Relaxed crystal structures

AgGeF5 (C2/c), relaxed in r2SCAN:
{"group": "C2/c", "cell": {"a": 8.559, "b": 9.719, "c": 6.117, "beta": 125.13}, "sites": [["Ag", "4e", 0, 0.1296, 0.25], ["Ge", "4c", 0.25, 0.25, 0], ["F", "4e", 0, 0.6821, 0.25], ["F", "8f", 0.1588, 0.0887, 0.0122], ["F", "8f", 0.2378, 0.3068, 0.2651]]}

GeF4 (Cmce), relaxed in r2SCAN:
{"group": "Cmce", "cell": {"a": 5.346, "b": 9.691, "c": 4.694}, "sites": [["Ge", "4a", 0, 0, 0], ["F", "8e", 0.25, 0.0667, 0.25], ["F", "8f", 0, 0.1543, 0.8297]]}

SnGeF8 (C2/m), relaxed in r2SCAN:
{"group": "C2/m", "cell": {"a": 9.763, "b": 5.587, "c": 4.823, "beta": 88.76}, "sites": [["Ge", "2a", 0, 0, 0], ["Sn", "2d", 0, 0.5, 0.5], ["F", "8j", 0.0711, 0.2388, 0.2307], ["F", "4i", 0.1482, 0, 0.8064], ["F", "4i", 0.1668, 0.5, 0.6849]]}

InGeF7 (P21), relaxed in r2SCAN:
{"group": "P2_1", "cell": {"a": 5.518, "b": 5.256, "c": 7.898, "beta": 106.35}, "sites": [["In", "2a", 0.1353, 0.25, 0.2013], ["Ge", "2a", 0.6654, 0.7381, 0.2724], ["F", "2a", 0.856, 0.0231, 0.2924], ["F", "2a", 0.9458, 0.541, 0.3103], ["F", "2a", 0.4841, 0.4483, 0.273], ["F", "2a", 0.3805, 0.9251, 0.2532], ["F", "2a", 0.6038, 0.7195, 0.0439], ["F", "2a", 0.7162, 0.7402, 0.5075], ["F", "2a", 0.0548, 0.5431, 0.0152]]}

InGeF7 (P-1), relaxed in r2SCAN:
{"group": "P-1", "cell": {"a": 5.529, "b": 5.298, "c": 7.965, "alpha": 89.89, "beta": 106.65, "gamma": 90.51}, "sites": [["In", "2i", 0.1296, 0.252, 0.2047], ["Ge", "2i", 0.6609, 0.7534, 0.2725], ["F", "2i", 0.8519, 0.0393, 0.2899], ["F", "2i", 0.9359, 0.5562, 0.302], ["F", "2i", 0.4672, 0.4721, 0.2721], ["F", "2i", 0.3903, 0.9461, 0.2707], ["F", "2i", 0.5844, 0.751, 0.0453], ["F", "2i", 0.7308, 0.7563, 0.5075], ["F", "1a", 0, 0, 0], ["F", "1c", 0, 0.5, 0]]}

InGeF7 (P-1), relaxed in r2SCAN:
{"group": "P-1", "cell": {"a": 5.25, "b": 5.519, "c": 15.161, "alpha": 96.92, "beta": 90.26, "gamma": 90.11}, "sites": [["In", "2i", 0.2323, 0.1868, 0.3471], ["In", "2i", 0.2576, 0.6981, 0.8446], ["Ge", "2i", 0.2563, 0.2974, 0.6115], ["Ge", "2i", 0.2569, 0.7907, 0.1126], ["F", "2i", 0.0171, 0.4105, 0.8814], ["F", "2i", 0.0311, 0.8878, 0.3907], ["F", "2i", 0.0546, 0.5508, 0.5916], ["F", "2i", 0.0645, 0.057, 0.1065], ["F", "2i", 0.0853, 0.8259, 0.737], ["F", "2i", 0.2313, 0.3676, 0.7284], ["F", "2i", 0.2365, 0.7373, 0.9944], ["F", "2i", 0.2724, 0.8297, 0.2298], ["F", "2i", 0.28, 0.2105, 0.494], ["F", "2i", 0.4182, 0.2863, 0.2388], ["F", "2i", 0.4398, 0.0267, 0.6272], ["F", "2i", 0.4532, 0.032, 0.8954], ["F", "2i", 0.4591, 0.5236, 0.1061], ["F", "2i", 0.4602, 0.5226, 0.3944]]}
